Relaxed structures from a DFT study of interstitial H at the 1/2⟨110⟩ 60° dislocation in Al (Fm-3m)

They can include metastable forms and reference structures, such as a clean host or a free molecule. Learned potentials proposed many of the starting structures, and made any amorphous part.

The defect in the dipole's cell (Al630H), relaxed in PBEsol with the first 423 atoms held:
631
Lattice="43.3893 0 -0.7098 1.2841 27.7781 0.7352 0 0 8.5178" pbc="T T T"
Al 20.826 1.059 -0.305
Al 42.283 10.453 -0.291
Al 22.583 3.271 -0.233
Al 24.313 5.518 -0.17
Al 40.767 8.048 -0.192
Al 37.442 10.248 -0.186
Al 29.294 5.449 -0.14
Al 34.268 5.519 -0.109
Al 39.254 5.678 -0.104
Al 26.018 7.792 -0.125
Al 30.944 7.769 -0.119
Al 21.109 7.94 -0.125
Al 35.867 7.873 -0.133
Al 27.684 10.086 -0.096
Al 22.811 10.21 -0.08
Al 41.154 1.187 -0.003
Al 42.734 3.523 -0.03
Al 24.48 12.485 -0.044
Al 2.209 8.272 0.344
Al 3.698 10.674 0.251
Al 0.896 5.864 0.652
Al 2.873 1.386 0.794
Al 4.491 3.717 0.83
Al 8.019 1.49 0.991
Al 23.372 0.953 1.127
Al 18.273 1.177 1.109
Al 13.153 1.408 1.09
Al 9.747 3.768 1.118
Al 6.125 5.994 1.135
Al 41.42 12.756 1.096
Al 25.104 3.194 1.203
Al 20.053 3.373 1.179
Al 14.944 3.61 1.175
Al 21.814 5.596 1.242
Al 43.195 8.152 1.166
Al 39.868 10.345 1.187
Al 26.805 5.466 1.262
Al 31.78 5.468 1.298
Al 36.758 5.592 1.316
Al 16.768 5.804 1.251
Al 41.759 5.77 1.322
Al 11.492 6.012 1.274
Al 28.48 7.762 1.299
Al 33.406 7.808 1.298
Al 23.559 7.853 1.292
Al 18.676 8.045 1.302
Al 38.322 7.954 1.264
Al 13.914 8.303 1.338
Al 25.244 10.131 1.331
Al 30.127 10.079 1.312
Al 40.196 3.424 1.367
Al 9.278 8.399 1.398
Al 20.391 10.314 1.353
Al 15.6 10.571 1.396
Al 22.07 12.585 1.393
Al 17.28 12.84 1.433
Al 23.725 14.857 1.426
Al 10.841 10.766 1.463
Al 12.485 13.056 1.479
Al 18.94 15.113 1.468
Al 14.131 15.335 1.505
Al 9.285 15.421 1.545
Al 20.624 17.385 1.509
Al 15.8 17.611 1.541
Al 2.543 26.828 1.519
Al 4.59 8.361 1.597
Al 6.091 10.733 1.584
Al 7.673 13.087 1.55
Al 4.438 15.35 1.617
Al 1.169 17.57 1.647
Al 6.042 17.709 1.586
Al 10.927 17.733 1.557
Al 22.338 19.655 1.564
Al 2.744 19.945 1.594
Al 17.502 19.881 1.586
Al 12.593 20.028 1.586
Al 7.667 20.05 1.58
Al 19.306 22.127 1.638
Al 4.342 22.299 1.57
Al 14.298 22.302 1.631
Al 9.317 22.37 1.6
Al 5.97 24.639 1.578
Al 7.621 26.969 1.622
Al 2.851 12.971 1.67
Al 21.102 24.333 1.704
Al 16.026 24.549 1.694
Al 10.992 24.67 1.651
Al 12.698 26.944 1.728
Al 1.298 10.569 1.763
Al 22.895 26.523 1.777
Al 17.784 26.762 1.766
Al 1.9 3.621 2.147
Al 0.314 1.288 2.159
Al 3.465 5.945 2.217
Al 5.437 1.463 2.298
Al 7.12 3.751 2.441
Al 43.83 12.869 2.449
Al 20.826 1.059 2.534
Al 15.714 1.298 2.523
Al 10.59 1.477 2.476
Al 42.283 10.453 2.548
Al 22.583 3.271 2.606
Al 17.508 3.488 2.596
Al 12.357 3.721 2.583
Al 40.767 8.048 2.648
Al 29.294 5.449 2.7
Al 24.312 5.518 2.669
Al 34.268 5.519 2.73
Al 19.304 5.694 2.663
Al 39.254 5.678 2.736
Al 14.176 5.92 2.684
Al 8.78 6.023 2.666
Al 26.018 7.792 2.714
Al 30.943 7.769 2.72
Al 21.109 7.94 2.714
Al 35.867 7.873 2.706
Al 16.274 8.166 2.736
Al 27.684 10.086 2.743
Al 37.442 10.248 2.653
Al 41.154 1.187 2.837
Al 42.734 3.523 2.809
Al 11.592 8.408 2.785
Al 22.811 10.21 2.76
Al 17.988 10.436 2.791
Al 13.221 10.698 2.846
Al 24.48 12.485 2.796
Al 19.672 12.708 2.832
Al 6.946 8.365 2.88
Al 8.466 10.761 2.934
Al 14.886 12.964 2.875
Al 10.078 13.096 2.929
Al 21.332 14.981 2.868
Al 16.541 15.235 2.907
Al 11.711 15.399 2.942
Al 23.012 17.25 2.905
Al 18.22 17.507 2.947
Al 5.264 13.044 3.023
Al 6.861 15.402 2.995
Al 3.602 17.651 3.031
Al 8.484 17.739 2.988
Al 13.367 17.689 2.969
Al 19.935 19.776 2.998
Al 5.204 20.01 3.003
Al 15.051 19.967 3.008
Al 10.131 20.057 3.002
Al 1.852 22.226 2.984
Al 6.83 22.35 3.002
Al 11.806 22.353 3.037
Al 3.457 24.572 2.968
Al 8.481 24.676 3.034
Al 5.082 26.911 2.983
Al 3.698 10.674 3.091
Al 2.017 15.271 3.087
Al 21.842 22.017 3.05
Al 16.796 22.224 3.058
Al 18.557 24.448 3.121
Al 13.506 24.626 3.097
Al 10.161 26.978 3.105
Al 2.209 8.272 3.184
Al 20.337 26.644 3.191
Al 15.237 26.868 3.173
Al 0.896 5.864 3.491
Al 2.873 1.386 3.633
Al 4.491 3.717 3.669
Al 8.019 1.49 3.83
Al 18.273 1.177 3.948
Al 13.153 1.408 3.929
Al 41.42 12.756 3.935
Al 23.372 0.953 3.966
Al 25.104 3.194 4.042
Al 20.053 3.373 4.018
Al 14.944 3.61 4.014
Al 9.747 3.768 3.958
Al 6.125 5.994 3.974
Al 43.195 8.152 4.005
Al 39.868 10.345 4.027
Al 26.805 5.466 4.102
Al 31.78 5.468 4.137
Al 21.814 5.596 4.082
Al 16.768 5.804 4.09
Al 11.492 6.012 4.114
Al 28.48 7.762 4.138
Al 33.406 7.808 4.137
Al 23.559 7.853 4.131
Al 18.676 8.045 4.142
Al 38.322 7.954 4.104
Al 40.196 3.424 4.206
Al 36.758 5.592 4.155
Al 41.759 5.77 4.161
Al 13.914 8.303 4.177
Al 9.278 8.399 4.238
Al 25.244 10.131 4.17
Al 30.127 10.079 4.152
Al 20.391 10.314 4.192
Al 15.6 10.571 4.235
Al 22.07 12.585 4.233
Al 10.841 10.766 4.302
Al 17.28 12.84 4.272
Al 12.485 13.056 4.318
Al 23.725 14.857 4.265
Al 18.94 15.113 4.308
Al 14.131 15.335 4.344
Al 20.624 17.385 4.349
Al 4.59 8.361 4.436
Al 6.091 10.733 4.423
Al 7.673 13.087 4.389
Al 9.285 15.421 4.384
Al 15.8 17.611 4.38
Al 6.042 17.709 4.425
Al 10.927 17.733 4.397
Al 22.338 19.655 4.403
Al 2.744 19.945 4.433
Al 17.502 19.881 4.426
Al 12.593 20.028 4.425
Al 7.667 20.05 4.419
Al 4.342 22.299 4.409
Al 9.317 22.37 4.44
Al 5.97 24.639 4.417
Al 2.543 26.828 4.358
Al 2.851 12.971 4.509
Al 4.438 15.35 4.456
Al 1.169 17.57 4.487
Al 19.306 22.127 4.477
Al 14.298 22.302 4.47
Al 21.102 24.333 4.543
Al 16.026 24.549 4.533
Al 10.992 24.67 4.49
Al 7.621 26.969 4.461
Al 1.298 10.569 4.602
Al 22.895 26.523 4.617
Al 17.784 26.762 4.605
Al 12.698 26.944 4.567
Al 0.314 1.288 4.998
Al 1.9 3.621 4.986
Al 5.437 1.463 5.137
Al 3.465 5.945 5.056
Al 10.59 1.477 5.316
Al 7.12 3.751 5.281
Al 43.83 12.869 5.289
Al 20.826 1.059 5.374
Al 15.714 1.298 5.362
Al 22.583 3.271 5.445
Al 17.508 3.488 5.436
Al 12.357 3.721 5.422
Al 42.283 10.453 5.387
Al 29.294 5.449 5.539
Al 24.312 5.518 5.508
Al 19.304 5.694 5.502
Al 14.176 5.92 5.523
Al 8.78 6.023 5.506
Al 35.867 7.873 5.545
Al 40.767 8.048 5.487
Al 37.442 10.248 5.493
Al 42.734 3.523 5.648
Al 34.268 5.519 5.57
Al 39.254 5.678 5.575
Al 26.018 7.792 5.553
Al 30.944 7.769 5.56
Al 21.109 7.94 5.553
Al 16.274 8.166 5.576
Al 11.592 8.408 5.624
Al 27.684 10.086 5.582
Al 22.811 10.21 5.599
Al 17.988 10.436 5.63
Al 24.48 12.485 5.635
Al 41.154 1.187 5.676
Al 6.946 8.365 5.72
Al 13.221 10.698 5.685
Al 19.672 12.708 5.671
Al 14.886 12.964 5.714
Al 21.332 14.981 5.707
Al 16.541 15.235 5.746
Al 23.012 17.25 5.744
Al 8.466 10.761 5.773
Al 10.078 13.096 5.768
Al 6.861 15.402 5.835
Al 11.711 15.399 5.781
Al 18.22 17.507 5.787
Al 8.484 17.739 5.827
Al 13.367 17.689 5.809
Al 19.935 19.776 5.837
Al 5.204 20.01 5.842
Al 15.051 19.967 5.847
Al 10.131 20.057 5.841
Al 1.852 22.226 5.823
Al 6.83 22.35 5.841
Al 3.457 24.572 5.807
Al 5.082 26.911 5.823
Al 3.698 10.674 5.93
Al 5.264 13.044 5.863
Al 2.017 15.271 5.926
Al 3.602 17.651 5.871
Al 21.842 22.017 5.889
Al 16.796 22.224 5.897
Al 11.806 22.353 5.877
Al 13.506 24.626 5.936
Al 8.481 24.676 5.873
Al 10.161 26.978 5.945
Al 2.209 8.272 6.023
Al 18.557 24.448 5.96
Al 20.337 26.644 6.031
Al 15.237 26.868 6.012
Al 0.896 5.864 6.33
Al 2.873 1.386 6.472
Al 4.491 3.717 6.508
Al 8.019 1.49 6.669
Al 23.372 0.953 6.806
Al 18.273 1.177 6.787
Al 13.153 1.408 6.769
Al 9.747 3.768 6.797
Al 6.125 5.994 6.814
Al 43.195 8.152 6.845
Al 41.42 12.756 6.775
Al 25.104 3.194 6.882
Al 20.053 3.373 6.858
Al 14.944 3.61 6.853
Al 26.805 5.466 6.941
Al 21.814 5.596 6.921
Al 16.768 5.804 6.929
Al 38.322 7.954 6.943
Al 39.868 10.345 6.866
Al 40.196 3.424 7.046
Al 31.78 5.468 6.976
Al 36.758 5.592 6.995
Al 41.759 5.77 7
Al 11.493 6.012 6.953
Al 28.48 7.762 6.977
Al 33.406 7.808 6.976
Al 23.559 7.853 6.971
Al 18.676 8.045 6.981
Al 13.914 8.303 7.016
Al 25.244 10.131 7.01
Al 30.127 10.079 6.991
Al 20.391 10.314 7.032
Al 9.278 8.399 7.077
Al 15.6 10.571 7.074
Al 10.841 10.766 7.142
Al 22.07 12.585 7.072
Al 17.28 12.84 7.112
Al 23.725 14.857 7.105
Al 18.94 15.113 7.147
Al 7.673 13.087 7.228
Al 12.485 13.056 7.157
Al 14.131 15.335 7.183
Al 9.285 15.421 7.223
Al 20.624 17.385 7.188
Al 15.8 17.611 7.219
Al 10.927 17.733 7.236
Al 22.338 19.655 7.243
Al 4.342 22.299 7.248
Al 2.543 26.828 7.197
Al 4.59 8.361 7.275
Al 6.091 10.733 7.262
Al 2.851 12.971 7.348
Al 4.438 15.35 7.295
Al 1.169 17.57 7.326
Al 6.042 17.709 7.265
Al 2.744 19.945 7.273
Al 17.502 19.881 7.265
Al 12.593 20.028 7.264
Al 7.667 20.05 7.258
Al 19.306 22.127 7.316
Al 14.298 22.302 7.31
Al 9.317 22.37 7.279
Al 5.97 24.639 7.256
Al 10.992 24.67 7.33
Al 7.621 26.969 7.301
Al 1.298 10.569 7.442
Al 21.102 24.333 7.382
Al 16.026 24.549 7.372
Al 17.784 26.762 7.445
Al 12.698 26.944 7.406
Al 22.895 26.523 7.456
Al 0.314 1.288 7.838
Al 1.9 3.621 7.826
Al 3.465 5.945 7.895
Al 5.437 1.463 7.977
Al 7.12 3.751 8.12
Al 43.83 12.869 8.128
Al 15.714 1.298 8.202
Al 10.59 1.477 8.155
Al 17.508 3.488 8.275
Al 12.357 3.721 8.262
Al 19.304 5.694 8.341
Al 8.78 6.023 8.345
Al 14.176 5.92 8.362
Al 16.274 8.166 8.415
Al 11.592 8.408 8.464
Al 17.988 10.436 8.47
Al 13.221 10.698 8.524
Al 19.672 12.708 8.511
Al 21.332 14.981 8.546
Al 6.946 8.365 8.559
Al 8.466 10.761 8.613
Al 14.886 12.964 8.553
Al 10.078 13.096 8.607
Al 16.541 15.235 8.586
Al 11.711 15.399 8.621
Al 23.012 17.25 8.583
Al 18.22 17.507 8.626
Al 13.367 17.689 8.648
Al 3.457 24.572 8.647
Al 5.264 13.044 8.702
Al 6.861 15.402 8.674
Al 3.602 17.651 8.71
Al 8.484 17.739 8.667
Al 19.935 19.776 8.677
Al 5.204 20.01 8.681
Al 15.051 19.967 8.687
Al 10.131 20.057 8.68
Al 21.842 22.017 8.728
Al 1.852 22.226 8.663
Al 16.796 22.224 8.737
Al 6.83 22.35 8.681
Al 11.806 22.353 8.716
Al 8.481 24.676 8.713
Al 5.082 26.911 8.662
Al 2.017 15.271 8.766
Al 18.557 24.448 8.8
Al 13.506 24.626 8.776
Al 10.161 26.978 8.784
Al 20.337 26.644 8.87
Al 15.237 26.868 8.852
Al 25.911 0.88 -0.267
Al 39.01 12.647 -0.264
Al 27.619 3.151 -0.19
Al 34.175 12.466 -0.16
Al 30.992 0.837 -0.149
Al 32.639 3.176 -0.112
Al 37.668 3.329 -0.065
Al 32.57 10.107 -0.126
Al 29.325 12.394 -0.086
Al 30.937 14.722 -0.094
Al 36.061 0.986 -0.046
Al 26.126 14.763 -0.019
Al 29.331 19.409 0.051
Al 27.089 21.81 0.179
Al 32.322 21.871 0.334
Al 28.838 24.06 0.338
Al 23.662 24.212 0.286
Al 25.452 26.418 0.37
Al 30.581 26.332 0.463
Al 34.117 24.05 0.702
Al 35.73 26.416 0.691
Al 39.293 24.307 0.802
Al 44.332 24.489 0.822
Al 40.853 26.637 0.762
Al 41.235 19.769 0.944
Al 37.791 21.961 0.868
Al 42.755 22.14 0.862
Al 42.991 15.172 1.013
Al 39.717 17.368 1.04
Al 38.171 14.952 1.137
Al 36.394 19.572 1.085
Al 28.447 0.845 1.194
Al 36.595 12.544 1.211
Al 34.922 17.128 1.202
Al 33.523 0.897 1.33
Al 30.131 3.139 1.271
Al 35.15 3.243 1.338
Al 35.009 10.165 1.268
Al 31.751 12.413 1.302
Al 33.35 14.765 1.271
Al 38.609 1.089 1.398
Al 26.9 12.419 1.357
Al 28.534 14.721 1.368
Al 30.149 17.053 1.356
Al 31.669 19.452 1.389
Al 25.392 17.124 1.451
Al 27.023 19.411 1.509
Al 29.741 21.795 1.636
Al 24.42 21.901 1.614
Al 26.237 24.107 1.713
Al 28.01 26.35 1.823
Al 31.437 24.077 1.856
Al 33.17 26.328 2.032
Al 35.198 21.87 2.212
Al 36.727 24.2 2.185
Al 41.814 24.397 2.233
Al 38.299 26.533 2.158
Al 43.394 26.733 2.201
Al 43.679 19.861 2.328
Al 40.266 22.049 2.293
Al 42.133 17.472 2.403
Al 38.804 19.67 2.42
Al 40.581 15.061 2.492
Al 37.314 17.257 2.531
Al 25.911 0.879 2.573
Al 27.619 3.152 2.649
Al 39.01 12.648 2.576
Al 35.764 14.842 2.625
Al 30.991 0.838 2.69
Al 32.639 3.175 2.728
Al 32.569 10.106 2.713
Al 34.176 12.462 2.68
Al 30.94 14.727 2.745
Al 32.523 17.081 2.702
Al 34.018 19.454 2.664
Al 36.064 0.987 2.793
Al 37.668 3.33 2.774
Al 29.326 12.395 2.754
Al 26.126 14.764 2.82
Al 27.77 17.05 2.831
Al 29.337 19.407 2.89
Al 24.699 19.519 2.96
Al 27.068 21.809 3.022
Al 32.477 21.829 3.122
Al 23.66 24.212 3.126
Al 28.831 24.054 3.183
Al 25.452 26.416 3.21
Al 30.576 26.336 3.305
Al 34.129 24.079 3.544
Al 35.735 26.423 3.531
Al 39.277 24.298 3.639
Al 40.849 26.634 3.601
Al 37.737 21.954 3.695
Al 42.757 22.139 3.702
Al 44.333 24.489 3.661
Al 41.233 19.767 3.783
Al 42.991 15.17 3.852
Al 39.719 17.366 3.879
Al 36.394 19.558 3.928
Al 28.446 0.847 4.034
Al 36.596 12.545 4.05
Al 38.171 14.953 3.975
Al 34.916 17.142 4.036
Al 30.132 3.139 4.11
Al 35.009 10.165 4.107
Al 31.751 12.413 4.14
Al 33.35 14.769 4.108
Al 33.524 0.899 4.169
Al 38.608 1.088 4.237
Al 35.15 3.244 4.176
Al 26.9 12.419 4.197
Al 28.533 14.72 4.207
Al 30.146 17.051 4.195
Al 31.663 19.45 4.225
Al 25.391 17.122 4.291
Al 27.022 19.409 4.347
Al 29.797 21.793 4.463
Al 24.419 21.901 4.455
Al 26.238 24.104 4.555
Al 31.463 24.075 4.675
Al 28.011 26.348 4.663
Al 33.174 26.334 4.876
Al 36.719 24.193 5.026
Al 38.298 26.53 4.997
Al 43.394 26.733 5.04
Al 35.184 21.852 5.061
Al 40.26 22.048 5.123
Al 41.814 24.396 5.07
Al 42.133 17.472 5.243
Al 43.679 19.861 5.167
Al 40.58 15.062 5.332
Al 38.805 19.667 5.257
Al 25.91 0.88 5.412
Al 39.01 12.648 5.415
Al 37.312 17.255 5.369
Al 30.992 0.839 5.532
Al 27.619 3.152 5.489
Al 34.176 12.464 5.518
Al 35.764 14.844 5.46
Al 32.519 17.074 5.542
Al 34.01 19.433 5.508
Al 36.062 0.986 5.631
Al 32.64 3.176 5.568
Al 37.668 3.33 5.614
Al 32.57 10.107 5.552
Al 29.326 12.395 5.593
Al 30.939 14.725 5.584
Al 26.126 14.764 5.659
Al 27.772 17.051 5.671
Al 29.333 19.411 5.727
Al 24.699 19.518 5.799
Al 27.096 21.808 5.857
Al 32.418 21.819 5.934
Al 28.845 24.053 6.018
Al 23.661 24.212 5.965
Al 25.453 26.417 6.049
Al 30.579 26.335 6.14
Al 34.127 24.051 6.387
Al 35.732 26.418 6.37
Al 40.852 26.635 6.44
Al 37.773 21.956 6.527
Al 42.756 22.14 6.539
Al 39.289 24.303 6.475
Al 44.333 24.489 6.5
Al 41.235 19.769 6.621
Al 42.991 15.171 6.692
Al 39.717 17.367 6.718
Al 38.17 14.952 6.815
Al 36.399 19.554 6.768
Al 28.447 0.845 6.873
Al 30.132 3.139 6.95
Al 35.009 10.166 6.947
Al 36.596 12.545 6.889
Al 33.35 14.763 6.946
Al 34.918 17.128 6.873
Al 33.526 0.897 7.008
Al 35.15 3.243 7.016
Al 26.9 12.419 7.036
Al 31.751 12.412 6.98
Al 28.533 14.719 7.046
Al 30.146 17.048 7.036
Al 38.611 1.091 7.076
Al 25.393 17.123 7.131
Al 31.657 19.427 7.071
Al 27.021 19.411 7.186
Al 29.797 21.791 7.305
Al 24.423 21.901 7.293
Al 26.241 24.104 7.392
Al 31.466 24.078 7.506
Al 28.011 26.349 7.5
Al 33.178 26.329 7.713
H 33.665 21.166 7.776
Al 38.309 26.542 7.836
Al 35.34 21.884 7.93
Al 36.765 24.225 7.863
Al 41.812 24.396 7.909
Al 43.393 26.733 7.879
Al 43.679 19.862 8.007
Al 40.268 22.049 7.965
Al 42.132 17.473 8.081
Al 38.808 19.668 8.096
Al 40.579 15.062 8.171
Al 37.312 17.256 8.21
Al 35.764 14.84 8.301
Al 32.521 17.054 8.385
Al 34.028 19.392 8.354
Al 27.772 17.05 8.51
Al 24.7 19.519 8.639
